Relaxed point defects in In2GaAlN4 (R3m)

Each is one defect in a periodic cell, named by the atoms that it adds and removes. Nearby atoms may have rearranged, and its site needn't be the most stable one. Unless it was free, the lattice is the bulk crystal's, which may come from another functional.

N in place of one Ga atom (Al9Ga8In18N37, charge +2), loosely relaxed in r2SCAN+rVV10:
72
Lattice="-9.9544 0 0 -4.9772 8.6208 0 -1.6591 -0.9579 -10.9958" pbc="T T T"
In -9.956 1.874 -10.979
In -6.62 1.902 -10.987
In -11.6 4.798 -10.958
In -4.993 4.793 -10.903
N -9.976 1.918 -8.861
N -6.622 1.929 -8.859
N -3.333 2.01 -8.906
N -8.312 4.763 -8.864
N -13.258 7.672 -8.898
N -9.925 7.68 -8.881
N -6.688 7.675 -8.864
N -11.568 4.847 -8.802
N -5.048 4.865 -8.74
In -9.963 -0.013 -8.062
In -6.623 0.006 -8.036
In -3.329 0.097 -7.999
In -8.301 2.845 -8.02
In -11.62 2.898 -8.007
In -4.985 2.905 -7.984
In -13.267 5.776 -8.005
In -9.889 5.797 -7.981
In -6.752 5.801 -7.948
N -9.952 0.033 -5.875
N -6.597 0.033 -5.858
N -3.318 0.306 -5.933
N -8.301 2.839 -5.834
N -11.58 2.989 -5.843
N -5.011 3.017 -5.823
N -13.203 5.802 -5.828
N -9.595 5.816 -5.631
N -7.199 5.798 -5.632
Ga -4.928 1.028 -5.256
Ga -1.697 1.011 -5.271
Ga -8.269 0.935 -5.218
Ga -9.926 3.715 -5.159
Ga -3.304 3.879 -5.205
Ga -11.588 6.817 -5.163
Ga -14.731 6.867 -5.153
Ga -6.686 3.717 -5.146
N -8.363 6.113 -5.014
N -8.351 6.537 -3.684
N -8.289 0.929 -3.267
N -1.653 0.938 -3.31
N -4.977 0.95 -3.297
N -3.31 3.827 -3.259
N -11.626 6.694 -3.258
N -4.949 6.681 -3.277
N -9.967 3.781 -3.236
N -6.638 3.793 -3.232
Al -10.024 7.684 -2.794
Al -6.556 7.679 -2.813
Al -9.965 1.852 -2.691
Al -6.62 1.863 -2.686
Al -3.315 1.9 -2.723
Al -8.309 4.591 -2.665
Al -11.63 4.782 -2.673
Al -4.957 4.762 -2.685
Al -13.256 7.659 -2.664
N -9.897 7.625 -0.957
N -6.67 7.612 -0.973
N -3.309 1.907 -0.875
N -8.306 4.775 -0.854
N -9.962 1.884 -0.85
N -6.625 1.899 -0.848
N -11.622 4.829 -0.821
N -4.961 4.787 -0.838
N -13.275 7.647 -0.828
In -11.613 2.885 -0.016
In -6.637 5.731 -0.008
In -11.571 8.586 -0.031
In -8.278 8.611 -0.029
In -5.015 8.58 -0.01

N in place of one Ga atom (Al9Ga8In18N37, charge -2), loosely relaxed in r2SCAN+rVV10:
72
Lattice="-9.9544 0 0 -4.9772 8.6208 0 -1.6591 -0.9579 -10.9958" pbc="T T T"
In -11.584 -0.917 -10.968
In -8.274 -0.925 -10.983
In -6.627 1.925 -10.987
In -9.965 1.996 -10.97
N -11.623 4.753 -8.963
N -6.636 1.889 -8.863
N -3.324 1.871 -8.906
N -8.285 4.756 -8.904
N -4.988 4.771 -8.913
N -9.935 7.619 -8.943
N -6.656 7.648 -8.874
N -13.264 7.656 -8.854
N -9.951 1.905 -8.848
In -9.982 -0.028 -7.991
In -6.581 -0.038 -8.005
In -11.643 2.847 -8.02
In -8.284 2.861 -7.994
In -4.958 2.854 -8.026
In -13.269 5.706 -8.033
In -9.954 5.715 -8.019
In -6.651 5.739 -7.971
In -3.336 -0.047 -7.855
N -10.188 5.539 -5.963
N -4.959 2.793 -5.86
N -6.438 5.591 -5.912
N -13.265 5.679 -5.875
N -9.935 -0.07 -5.816
N -6.66 -0.05 -5.826
N -11.655 2.719 -5.847
N -8.294 2.818 -5.836
Ga -9.986 3.786 -5.281
Ga -6.615 3.823 -5.267
Ga -3.313 3.775 -5.268
Ga -11.603 6.614 -5.282
Ga -4.967 6.602 -5.262
Ga -1.629 0.841 -5.174
Ga -8.299 0.919 -5.222
Ga -5.058 0.956 -5.2
N -3.407 -0.183 -4.99
N -8.776 7.483 -4.127
N -7.913 6.69 -3.425
N -8.298 0.978 -3.261
N -3.302 3.828 -3.308
N -9.936 3.858 -3.307
N -6.625 3.853 -3.294
N -11.663 6.71 -3.303
N -4.873 6.695 -3.286
N -1.592 0.995 -3.216
N -5.1 1.108 -3.231
Al -11.607 4.801 -2.761
Al -8.255 4.808 -2.821
Al -10.201 7.847 -2.814
Al -3.331 1.944 -2.726
Al -9.929 1.967 -2.704
Al -6.687 2.004 -2.685
Al -4.951 4.79 -2.747
Al -13.261 7.67 -2.726
Al -6.42 7.707 -2.733
N -8.275 4.843 -0.953
N -9.956 7.698 -0.983
N -3.321 1.928 -0.882
N -9.928 1.958 -0.857
N -11.617 4.795 -0.917
N -4.959 4.786 -0.895
N -13.247 7.692 -0.873
N -6.572 7.672 -0.894
N -6.666 1.963 -0.829
In -9.956 5.777 -0.089
In -8.267 8.611 -0.064
In -11.614 2.886 -0.007
In -13.262 5.762 -0.024
In -6.611 5.759 -0.021

N in place of one Ga atom (Al9Ga8In18N37, charge +1, atomic moments summing to 0.8 μB), loosely relaxed in r2SCAN+rVV10:
72
Lattice="-9.9544 0 0 -4.9772 8.6208 0 -1.6591 -0.9579 -10.9958" pbc="T T T"
In -9.956 1.881 -10.991
In -6.625 1.899 -10.988
In -11.594 4.797 -10.953
In -8.296 4.777 -10.985
In -4.995 4.787 -10.906
N -9.974 1.928 -8.866
N -6.627 1.932 -8.859
N -3.33 2.021 -8.901
N -13.263 7.674 -8.905
N -9.927 7.683 -8.882
N -6.685 7.679 -8.874
N -8.304 4.778 -8.847
N -11.558 4.861 -8.793
N -5.051 4.87 -8.747
In -9.966 -0.006 -8.058
In -6.627 0.006 -8.035
In -3.327 0.098 -8.003
In -11.614 2.909 -7.995
In -8.303 2.856 -8.003
In -4.989 2.911 -7.979
In -13.27 5.779 -7.999
In -9.879 5.81 -7.937
In -6.741 5.816 -7.911
N -9.968 0.018 -5.873
N -6.603 0.02 -5.86
N -3.321 0.306 -5.936
N -8.299 2.814 -5.828
N -11.572 2.996 -5.833
N -5.019 3.009 -5.821
N -13.242 5.801 -5.825
N -9.576 5.767 -5.639
N -7.087 5.763 -5.638
Ga -4.936 1.029 -5.259
Ga -1.696 1.02 -5.269
Ga -8.284 0.919 -5.222
Ga -9.903 3.763 -5.161
Ga -6.7 3.767 -5.157
Ga -3.311 3.878 -5.208
Ga -14.87 6.811 -5.176
Ga -11.582 6.793 -5.179
N -8.308 6.216 -5.051
N -8.305 6.525 -3.618
N -8.293 0.916 -3.268
N -4.976 0.945 -3.298
N -1.657 0.936 -3.305
N -3.31 3.825 -3.257
N -11.615 6.686 -3.267
N -4.965 6.676 -3.274
N -9.961 3.776 -3.226
N -6.636 3.779 -3.227
Al -9.986 7.665 -2.809
Al -6.599 7.656 -2.82
Al -9.965 1.859 -2.698
Al -6.625 1.868 -2.697
Al -3.317 1.897 -2.726
Al -8.301 4.651 -2.69
Al -11.618 4.776 -2.677
Al -4.969 4.757 -2.687
Al -13.266 7.644 -2.684
N -9.898 7.622 -0.96
N -6.675 7.611 -0.969
N -9.963 1.881 -0.851
N -6.627 1.891 -0.852
N -3.311 1.907 -0.874
N -8.301 4.78 -0.857
N -11.619 4.826 -0.82
N -4.967 4.785 -0.835
N -13.278 7.637 -0.841
In -11.613 2.881 -0.013
In -11.577 8.578 -0.042
In -8.28 8.609 -0.025
In -5.016 8.574 -0.016

N in place of one Ga atom (Al9Ga8In18N37, charge -1, atomic moments summing to 0.7 μB), loosely relaxed in r2SCAN+rVV10:
72
Lattice="-9.9544 0 0 -4.9772 8.6208 0 -1.6591 -0.9579 -10.9958" pbc="T T T"
In -11.582 -0.922 -10.955
In -6.629 1.931 -10.983
In -9.955 2.007 -10.984
In -3.312 1.92 -10.945
N -11.636 4.729 -8.97
N -9.954 1.895 -8.859
N -6.64 1.878 -8.859
N -4.975 4.748 -8.919
N -8.289 4.755 -8.911
N -13.269 7.636 -8.868
N -9.961 7.603 -8.896
N -3.328 1.809 -8.807
N -6.644 7.628 -8.834
In -9.958 -0.029 -7.989
In -6.622 -0.042 -7.995
In -11.629 2.841 -8.007
In -4.978 2.85 -8.013
In -8.292 2.856 -7.998
In -13.269 5.696 -8.029
In -9.971 5.675 -8.014
In -6.636 5.695 -7.972
In -3.343 -0.127 -7.881
N -10.187 5.538 -5.957
N -4.96 2.801 -5.859
N -6.447 5.602 -5.911
N -13.269 5.686 -5.872
N -9.948 -0.055 -5.815
N -6.654 -0.039 -5.82
N -11.661 2.719 -5.844
N -8.295 2.822 -5.84
Ga -9.986 3.785 -5.278
Ga -6.622 3.832 -5.27
Ga -3.313 3.784 -5.258
Ga -11.6 6.616 -5.275
Ga -4.971 6.613 -5.26
N -3.408 -0.157 -5.199
Ga -8.304 0.93 -5.216
Ga -5.084 0.991 -5.167
Ga -1.613 0.874 -5.136
N -8.787 7.507 -4.292
N -7.944 6.771 -3.514
N -8.293 0.983 -3.254
N -3.3 3.832 -3.298
N -9.933 3.858 -3.306
N -6.625 3.863 -3.301
N -11.645 6.711 -3.294
N -4.882 6.709 -3.283
N -1.597 1.006 -3.2
N -5.069 1.102 -3.22
Al -8.26 4.816 -2.84
Al -10.156 7.835 -2.83
Al -9.925 1.973 -2.685
Al -6.677 2.007 -2.684
Al -3.318 1.957 -2.696
Al -11.604 4.796 -2.75
Al -4.95 4.8 -2.747
Al -13.255 7.673 -2.721
Al -6.429 7.726 -2.736
N -8.273 4.857 -0.975
N -9.941 7.7 -0.985
N -11.611 4.77 -0.899
N -4.956 4.788 -0.896
N -13.251 7.692 -0.863
N -6.58 7.68 -0.891
N -3.308 1.931 -0.846
N -9.933 1.957 -0.831
N -6.659 1.965 -0.832
In -9.955 5.778 -0.097
In -6.61 0.031 -0.002
In -13.255 5.757 -0.031
In -6.609 5.76 -0.032
In -8.269 8.61 -0.041

N in place of one Al atom (Al8Ga9In18N37, charge +2), loosely relaxed in r2SCAN+rVV10:
72
Lattice="-9.9544 0 0 -4.9772 8.6208 0 -1.6591 -0.9579 -10.9958" pbc="T T T"
In -10.008 1.844 -10.968
In -3.351 1.924 -10.98
In -11.647 4.779 -10.976
In -4.99 4.778 -10.985
In -13.358 7.663 -10.962
In -5.126 -0.905 -10.916
In -8.327 4.626 -10.907
N -6.675 7.637 -8.954
N -9.949 1.903 -8.863
N -6.622 1.914 -8.873
N -3.303 1.923 -8.86
N -11.568 4.804 -8.866
N -4.958 4.788 -8.863
N -13.273 7.66 -8.858
N -8.289 4.799 -8.836
N -9.933 7.651 -8.844
In -9.979 -0.024 -8.012
In -6.643 0.004 -7.987
In -3.297 0.015 -7.998
In -8.286 2.848 -7.984
In -11.598 2.887 -7.997
In -4.965 2.873 -7.988
In -13.244 5.737 -7.999
In -6.606 5.749 -8
In -9.941 5.748 -7.939
N -9.948 -0.01 -5.85
N -11.567 2.911 -5.854
N -13.205 5.744 -5.858
N -6.616 0.007 -5.834
N -3.29 0.011 -5.821
N -8.268 2.876 -5.833
N -4.947 2.879 -5.827
N -9.873 5.786 -5.763
N -6.597 5.752 -5.821
Ga -8.197 6.751 -5.295
Ga -8.293 0.953 -5.225
Ga -4.968 0.97 -5.225
Ga -1.625 0.971 -5.203
Ga -9.917 3.837 -5.217
Ga -6.607 3.821 -5.224
Ga -3.269 3.84 -5.218
Ga -11.585 6.719 -5.219
Ga -4.923 6.704 -5.21
N -8.305 0.959 -3.272
N -4.99 0.983 -3.266
N -1.685 1.237 -3.344
N -6.618 3.813 -3.264
N -3.3 3.839 -3.263
N -9.912 3.87 -3.263
N -4.732 6.544 -3.34
N -11.576 6.723 -3.261
N -8.124 6.767 -3.104
Al -9.985 1.929 -2.753
Al -6.659 1.913 -2.72
Al -3.309 1.956 -2.733
Al -8.262 4.601 -2.666
Al -11.608 4.798 -2.712
Al -4.934 4.776 -2.729
Al -13.289 7.658 -2.74
Al -10.13 7.804 -2.654
N -7.159 7.336 -2.444
N -6.904 7.498 -1.26
N -10.02 1.885 -0.885
N -6.666 1.907 -0.862
N -3.325 1.89 -0.862
N -11.628 4.788 -0.86
N -5.004 4.799 -0.858
N -13.338 7.648 -0.877
N -8.326 4.758 -0.842
N -9.998 7.663 -0.838
In -5.039 8.596 -0.084
In -4.998 2.86 -0.001

N in place of one Al atom (Al8Ga9In18N37, charge -2), loosely relaxed in r2SCAN+rVV10:
72
Lattice="-9.9544 0 0 -4.9772 8.6208 0 -1.6591 -0.9579 -10.9958" pbc="T T T"
In -6.622 1.889 -10.978
In -3.319 1.91 -10.987
In -5 4.795 -10.975
In -9.811 7.572 -10.951
In -13.31 7.651 -10.975
In -9.952 1.87 -10.949
N -3.309 1.913 -8.852
N -11.591 4.797 -8.899
N -8.278 4.768 -8.854
N -6.632 7.661 -8.891
N -9.938 1.9 -8.83
N -6.62 1.911 -8.841
N -4.965 4.787 -8.843
N -13.273 7.667 -8.849
N -9.961 7.681 -8.783
In -9.972 -0.024 -7.971
In -6.646 0.001 -7.955
In -3.288 -0.006 -7.966
In -11.601 2.89 -8.007
In -8.281 2.87 -7.973
In -4.962 2.871 -7.971
In -13.242 5.739 -8
In -9.937 5.736 -7.993
In -6.633 5.759 -7.99
N -11.597 2.915 -5.88
N -13.228 5.735 -5.865
N -9.938 -0.002 -5.805
N -6.633 0.007 -5.795
N -3.297 0 -5.782
N -8.282 2.871 -5.806
N -4.964 2.878 -5.81
N -9.955 5.746 -5.83
N -6.634 5.754 -5.801
Ga -8.294 0.956 -5.17
Ga -4.961 0.959 -5.182
Ga -9.956 3.833 -5.192
Ga -6.625 3.839 -5.182
Ga -3.282 3.837 -5.183
Ga -11.61 6.701 -5.185
Ga -8.303 6.7 -5.207
Ga -4.947 6.7 -5.155
Ga -1.626 0.977 -5.129
N -1.595 1.41 -3.343
N -4.629 6.515 -3.343
N -8.543 6.552 -3.27
N -8.273 0.972 -3.231
N -4.982 0.97 -3.244
N -6.622 3.822 -3.236
N -3.318 3.823 -3.232
N -9.911 3.88 -3.243
N -11.591 6.724 -3.228
Al -6.626 1.917 -2.693
Al -3.246 1.914 -2.705
Al -9.951 1.97 -2.702
Al -8.288 4.729 -2.669
Al -11.616 4.791 -2.705
Al -4.927 4.811 -2.697
Al -13.277 7.637 -2.702
Al -10.011 7.694 -2.68
N -7.547 7.651 -2.699
N -6.628 7.256 -2.005
N -3.301 1.842 -0.822
N -9.954 1.883 -0.824
N -6.628 1.903 -0.836
N -11.63 4.793 -0.844
N -8.281 4.755 -0.808
N -5.006 4.784 -0.812
N -13.356 7.683 -0.828
N -9.918 7.696 -0.817
In -6.655 5.871 -0.054
In -5.237 8.514 -0.147
In -9.953 5.748 -0.017

N in place of one Al atom (Al8Ga9In18N37, charge +1, atomic moments summing to 0.7 μB), loosely relaxed in r2SCAN+rVV10:
72
Lattice="-9.9544 0 0 -4.9772 8.6208 0 -1.6591 -0.9579 -10.9958" pbc="T T T"
In -8.39 -0.954 -10.958
In -5.101 -0.953 -10.958
In -10.003 1.834 -10.961
In -6.654 1.902 -10.989
In -3.337 1.91 -10.975
In -11.646 4.776 -10.972
In -4.99 4.782 -10.976
In -8.35 4.668 -10.946
N -6.698 7.626 -9.016
N -9.962 1.896 -8.85
N -6.634 1.913 -8.864
N -11.581 4.802 -8.854
N -8.302 4.792 -8.85
N -9.953 7.65 -8.86
N -3.317 1.917 -8.849
N -4.974 4.785 -8.848
N -13.293 7.658 -8.846
In -10.014 -0.037 -8.033
In -6.653 -0.001 -7.994
In -3.307 -0.005 -8.007
In -11.609 2.883 -7.994
In -8.3 2.851 -7.992
In -4.977 2.869 -7.98
In -13.256 5.734 -7.996
In -6.631 5.757 -8.004
In -9.944 5.75 -7.94
N -9.954 -0.007 -5.855
N -11.57 2.92 -5.855
N -13.202 5.745 -5.852
N -6.614 0.006 -5.837
N -3.285 0.01 -5.82
N -8.272 2.883 -5.835
N -4.951 2.881 -5.818
N -9.863 5.792 -5.768
N -6.602 5.76 -5.814
Ga -8.289 0.957 -5.236
Ga -4.96 0.966 -5.215
Ga -1.629 0.983 -5.204
Ga -6.613 3.83 -5.215
Ga -3.276 3.841 -5.214
Ga -9.92 3.851 -5.215
Ga -11.571 6.716 -5.217
Ga -4.926 6.707 -5.225
Ga -8.197 6.757 -5.183
N -4.658 6.517 -3.356
N -8.293 0.964 -3.28
N -4.975 0.97 -3.256
N -1.669 1.288 -3.348
N -6.625 3.829 -3.256
N -3.297 3.843 -3.258
N -9.907 3.884 -3.263
N -11.552 6.718 -3.263
N -8.202 6.756 -3.077
Al -6.646 1.913 -2.713
Al -9.963 1.957 -2.747
Al -3.305 1.957 -2.721
Al -8.27 4.676 -2.651
Al -11.598 4.798 -2.703
Al -4.933 4.764 -2.713
Al -13.23 7.658 -2.738
Al -10.042 7.746 -2.648
N -7.063 7.384 -2.54
N -6.907 7.506 -1.231
N -10.004 1.885 -0.886
N -6.657 1.908 -0.858
N -3.323 1.885 -0.851
N -13.325 7.643 -0.885
N -8.34 4.729 -0.818
N -11.633 4.78 -0.849
N -5.004 4.8 -0.846
N -10.038 7.661 -0.818
In -5.113 8.546 -0.205

N in place of one Al atom (Al8Ga9In18N37, charge -1, atomic moments summing to 0.7 μB), loosely relaxed in r2SCAN+rVV10:
72
Lattice="-9.9544 0 0 -4.9772 8.6208 0 -1.6591 -0.9579 -10.9958" pbc="T T T"
In -9.955 1.896 -10.964
In -6.631 1.893 -10.967
In -3.323 1.911 -10.976
In -4.989 4.793 -10.974
In -8.286 4.933 -10.973
In -13.312 7.658 -10.972
N -11.595 4.807 -8.889
N -6.632 7.669 -8.869
N -9.944 1.92 -8.844
N -6.625 1.923 -8.836
N -3.308 1.924 -8.847
N -8.285 4.778 -8.814
N -4.964 4.791 -8.844
N -13.279 7.674 -8.848
N -9.96 7.685 -8.823
In -9.97 0 -7.975
In -6.641 0.004 -7.973
In -3.303 0.004 -7.976
In -11.602 2.899 -7.998
In -8.287 2.868 -7.964
In -4.963 2.877 -7.97
In -13.247 5.749 -7.995
In -9.949 5.759 -7.985
In -6.623 5.761 -7.986
N -11.602 2.924 -5.865
N -9.948 0.003 -5.806
N -6.635 0.013 -5.806
N -3.302 0.007 -5.791
N -8.289 2.875 -5.8
N -4.968 2.882 -5.807
N -13.243 5.748 -5.85
N -9.953 5.761 -5.814
N -6.634 5.756 -5.805
Ga -8.299 0.957 -5.179
Ga -4.965 0.962 -5.19
Ga -9.957 3.84 -5.191
Ga -6.629 3.834 -5.189
Ga -3.293 3.841 -5.183
Ga -11.614 6.717 -5.194
Ga -8.294 6.713 -5.249
Ga -4.964 6.706 -5.201
Ga -1.637 0.989 -5.129
N -1.63 1.356 -3.324
N -4.72 6.521 -3.346
N -8.483 6.586 -3.282
N -8.291 0.96 -3.233
N -4.978 0.962 -3.244
N -6.625 3.812 -3.237
N -3.328 3.841 -3.229
N -9.916 3.881 -3.234
N -11.615 6.722 -3.233
Al -6.634 1.905 -2.691
Al -3.262 1.932 -2.697
Al -9.979 1.952 -2.697
Al -8.281 4.707 -2.67
Al -11.62 4.791 -2.698
Al -4.95 4.773 -2.685
Al -13.287 7.656 -2.692
Al -10.036 7.706 -2.675
N -7.482 7.446 -2.613
N -6.378 7.106 -2.224
N -9.961 1.872 -0.815
N -6.636 1.91 -0.837
N -3.309 1.857 -0.817
N -11.622 4.791 -0.841
N -8.247 4.811 -0.813
N -5.014 4.797 -0.806
N -13.358 7.68 -0.828
N -9.928 7.694 -0.824
In -5.208 8.515 -0.073
In -9.954 5.754 -0.007
In -8.145 8.528 -0.001

N in place of one In atom (Al9Ga9In17N37, charge +2), loosely relaxed in r2SCAN+rVV10:
72
Lattice="-9.9544 0 0 -4.9772 8.6208 0 -1.6591 -0.9579 -10.9958" pbc="T T T"
In -14.932 4.812 -10.952
In -13.255 1.909 -10.947
In -6.652 1.909 -10.946
N -9.96 1.93 -8.878
N -13.268 7.646 -8.875
N -6.654 7.644 -8.887
N -6.66 1.897 -8.793
N -3.293 1.894 -8.793
N -4.981 4.799 -8.801
N -11.139 5.051 -8.795
N -8.782 5.055 -8.82
N -9.957 7.109 -8.821
N -9.956 5.741 -8.739
In -9.961 -0.005 -8.007
In -6.708 5.777 -7.954
In -6.64 -0.094 -7.946
In -3.324 -0.095 -7.95
In -11.543 2.909 -7.933
In -8.372 2.908 -7.943
In -4.975 2.86 -7.923
In -13.209 5.777 -7.943
N -9.955 -0.002 -5.849
N -6.617 -0.014 -5.82
N -3.332 -0.014 -5.826
N -11.612 2.89 -5.81
N -8.296 2.892 -5.818
N -4.971 2.874 -5.785
N -13.254 5.735 -5.815
N -9.952 5.742 -5.828
N -6.652 5.737 -5.827
Ga -8.293 0.954 -5.22
Ga -4.972 0.957 -5.195
Ga -1.661 0.956 -5.222
Ga -6.631 3.832 -5.194
Ga -3.316 3.831 -5.177
Ga -9.954 3.916 -5.212
Ga -11.536 6.656 -5.214
Ga -8.366 6.66 -5.225
Ga -4.976 6.7 -5.224
N -8.291 0.961 -3.268
N -1.667 0.963 -3.267
N -4.977 6.698 -3.268
N -4.972 0.958 -3.243
N -9.958 3.833 -3.237
N -6.635 3.838 -3.242
N -3.315 3.835 -3.215
N -11.615 6.703 -3.239
N -8.292 6.707 -3.249
Al -6.64 7.665 -2.757
Al -9.957 1.929 -2.724
Al -6.635 1.92 -2.707
Al -3.318 1.919 -2.695
Al -11.605 4.798 -2.689
Al -8.303 4.794 -2.733
Al -4.979 4.795 -2.696
Al -13.265 7.659 -2.725
Al -9.958 7.662 -2.734
N -9.967 1.923 -0.862
N -8.3 4.782 -0.852
N -13.274 7.655 -0.862
N -9.97 7.671 -0.854
N -6.623 7.674 -0.878
N -6.628 1.925 -0.849
N -3.318 1.929 -0.804
N -11.62 4.789 -0.794
N -4.969 4.789 -0.804
In -9.944 5.76 -0.075
In -6.65 5.763 -0.104
In -8.294 8.605 -0.103
In -9.94 0.011 -0.028
In -6.656 0.012 -0.014
In -8.3 2.857 -0.018

N in place of one In atom (Al9Ga9In17N37, charge -2), loosely relaxed in r2SCAN+rVV10:
72
Lattice="-9.9544 0 0 -4.9772 8.6208 0 -1.6591 -0.9579 -10.9958" pbc="T T T"
In -9.957 1.925 -10.968
In -6.643 1.918 -10.955
In -4.985 4.795 -10.959
In -13.264 7.658 -10.975
In -6.649 7.66 -10.961
In -3.318 1.915 -10.95
N -11.151 5.053 -8.854
N -8.766 5.057 -8.872
N -9.955 7.128 -8.854
N -9.955 1.939 -8.829
N -6.674 1.919 -8.814
N -3.29 1.914 -8.81
N -4.988 4.831 -8.818
N -13.242 7.651 -8.839
N -6.665 7.653 -8.826
N -9.949 5.733 -8.546
In -6.523 -0.096 -7.993
In -3.434 -0.094 -7.991
In -9.95 -0.005 -7.997
In -4.979 2.879 -7.979
In -11.576 3.013 -7.987
In -8.34 3.011 -7.981
In -13.134 5.714 -7.991
In -6.781 5.717 -7.984
N -9.951 -0.006 -5.831
N -6.638 -0.02 -5.812
N -3.313 -0.018 -5.814
N -11.602 2.872 -5.814
N -8.306 2.87 -5.807
N -4.974 2.868 -5.811
N -13.259 5.746 -5.818
N -6.642 5.746 -5.814
N -9.953 5.736 -5.723
Ga -4.975 0.946 -5.228
Ga -8.29 0.95 -5.225
Ga -1.66 0.955 -5.235
Ga -6.637 3.825 -5.225
Ga -3.31 3.827 -5.222
Ga -9.955 3.883 -5.211
Ga -11.56 6.665 -5.213
Ga -8.346 6.666 -5.224
Ga -4.971 6.693 -5.236
N -8.295 0.954 -3.257
N -4.975 0.959 -3.265
N -1.656 0.96 -3.27
N -6.631 3.824 -3.264
N -3.317 3.829 -3.254
N -4.97 6.698 -3.271
N -9.96 3.811 -3.232
N -11.628 6.704 -3.232
N -8.284 6.705 -3.247
Al -9.954 1.916 -2.696
Al -6.637 1.913 -2.702
Al -3.316 1.914 -2.708
Al -11.606 4.792 -2.696
Al -8.303 4.785 -2.732
Al -4.978 4.789 -2.711
Al -13.269 7.66 -2.699
Al -9.957 7.656 -2.73
Al -6.635 7.663 -2.742
N -8.3 4.772 -0.89
N -9.966 7.673 -0.889
N -6.622 7.682 -0.899
N -9.957 1.913 -0.838
N -6.64 1.917 -0.846
N -3.322 1.923 -0.847
N -11.621 4.79 -0.836
N -4.986 4.793 -0.85
N -13.281 7.672 -0.84
In -9.935 5.76 -0.008
In -6.668 5.769 -0.028
In -8.295 8.599 -0.007

N in place of one In atom (Al9Ga9In17N37, charge +1, atomic moments summing to 0.8 μB), loosely relaxed in r2SCAN+rVV10:
72
Lattice="-9.9544 0 0 -4.9772 8.6208 0 -1.6591 -0.9579 -10.9958" pbc="T T T"
In -13.257 1.908 -10.951
In -6.65 1.912 -10.951
In -14.932 4.806 -10.957
N -9.963 1.935 -8.877
N -13.265 7.647 -8.873
N -6.654 7.649 -8.884
N -6.666 1.9 -8.792
N -3.293 1.896 -8.794
N -4.982 4.809 -8.8
N -11.162 5.041 -8.827
N -8.751 5.044 -8.818
N -9.955 7.145 -8.826
N -9.959 5.75 -8.586
In -6.614 -0.104 -7.958
In -3.348 -0.105 -7.962
In -9.96 -0.002 -8.013
In -11.546 2.948 -7.951
In -8.376 2.946 -7.956
In -13.178 5.761 -7.959
In -6.738 5.768 -7.967
In -4.976 2.866 -7.931
N -9.955 -0.003 -5.852
N -6.622 -0.015 -5.821
N -3.329 -0.013 -5.829
N -11.614 2.887 -5.815
N -8.299 2.886 -5.821
N -4.971 2.873 -5.789
N -13.259 5.734 -5.82
N -9.954 5.74 -5.818
N -6.648 5.739 -5.831
Ga -8.292 0.955 -5.228
Ga -4.972 0.955 -5.202
Ga -1.664 0.957 -5.23
Ga -6.633 3.832 -5.202
Ga -3.314 3.831 -5.179
Ga -9.958 3.901 -5.214
Ga -11.551 6.659 -5.218
Ga -8.356 6.664 -5.231
Ga -4.976 6.696 -5.232
N -8.292 0.958 -3.272
N -4.972 0.958 -3.251
N -1.665 0.961 -3.273
N -6.634 3.834 -3.25
N -8.289 6.707 -3.26
N -4.976 6.697 -3.273
N -9.959 3.827 -3.242
N -3.316 3.834 -3.213
N -11.619 6.701 -3.246
Al -9.958 1.923 -2.723
Al -6.634 1.919 -2.71
Al -3.318 1.912 -2.69
Al -11.601 4.798 -2.685
Al -8.301 4.794 -2.735
Al -4.985 4.796 -2.689
Al -13.269 7.658 -2.724
Al -9.956 7.658 -2.737
Al -6.639 7.662 -2.75
N -9.963 1.921 -0.862
N -6.629 1.921 -0.852
N -8.294 4.781 -0.874
N -13.273 7.656 -0.864
N -9.965 7.672 -0.877
N -6.624 7.671 -0.888
N -3.317 1.912 -0.802
N -11.604 4.795 -0.795
N -4.987 4.797 -0.802
In -9.947 0.004 -0.026
In -6.644 0.002 -0.017
In -8.297 2.868 -0.02
In -9.92 5.769 -0.04
In -6.67 5.772 -0.038
In -8.293 8.584 -0.048

N in place of one In atom (Al9Ga9In17N37, charge -1, atomic moments summing to 0.7 μB), loosely relaxed in r2SCAN+rVV10:
72
Lattice="-9.9544 0 0 -4.9772 8.6208 0 -1.6591 -0.9579 -10.9958" pbc="T T T"
In -9.956 1.922 -10.987
In -6.647 1.916 -10.952
In -4.983 4.8 -10.958
In -13.268 7.66 -10.987
In -6.643 7.662 -10.982
In -3.313 1.913 -10.948
N -11.147 5.051 -8.883
N -9.952 7.135 -8.865
N -9.969 1.937 -8.849
N -6.681 1.913 -8.801
N -3.295 1.906 -8.802
N -4.993 4.826 -8.81
N -8.758 5.051 -8.845
N -13.25 7.646 -8.848
N -6.662 7.659 -8.848
N -9.956 5.741 -8.556
In -6.551 -0.106 -7.981
In -3.411 -0.104 -7.981
In -9.953 -0.003 -8.003
In -4.982 2.874 -7.965
In -11.569 3.003 -7.975
In -8.37 2.991 -7.972
In -13.14 5.722 -7.983
In -6.775 5.744 -7.98
N -9.953 -0.006 -5.838
N -6.633 -0.018 -5.814
N -3.318 -0.015 -5.819
N -11.606 2.876 -5.812
N -8.302 2.876 -5.812
N -4.972 2.87 -5.807
N -13.26 5.741 -5.818
N -6.643 5.742 -5.822
N -9.956 5.738 -5.735
Ga -4.973 0.949 -5.219
Ga -8.291 0.952 -5.226
Ga -1.661 0.956 -5.233
Ga -6.634 3.826 -5.216
Ga -3.31 3.829 -5.205
Ga -9.958 3.89 -5.208
Ga -11.56 6.662 -5.212
Ga -8.35 6.664 -5.226
Ga -4.971 6.693 -5.234
N -8.294 0.956 -3.262
N -4.973 0.96 -3.26
N -1.659 0.96 -3.269
N -6.629 3.826 -3.26
N -8.283 6.707 -3.252
N -4.971 6.696 -3.272
N -9.959 3.816 -3.231
N -3.315 3.83 -3.237
N -11.627 6.703 -3.234
Al -9.956 1.918 -2.703
Al -6.635 1.914 -2.704
Al -3.316 1.913 -2.697
Al -11.604 4.793 -2.689
Al -8.298 4.787 -2.735
Al -4.979 4.791 -2.699
Al -13.27 7.66 -2.706
Al -9.957 7.658 -2.738
Al -6.634 7.661 -2.744
N -8.288 4.774 -0.89
N -9.968 7.678 -0.894
N -6.618 7.674 -0.898
N -9.959 1.916 -0.844
N -6.636 1.918 -0.847
N -3.32 1.918 -0.826
N -11.612 4.794 -0.816
N -4.984 4.793 -0.831
N -13.278 7.667 -0.846
In -9.918 5.768 -0.036
In -6.665 5.769 -0.018
In -8.292 8.586 -0.027
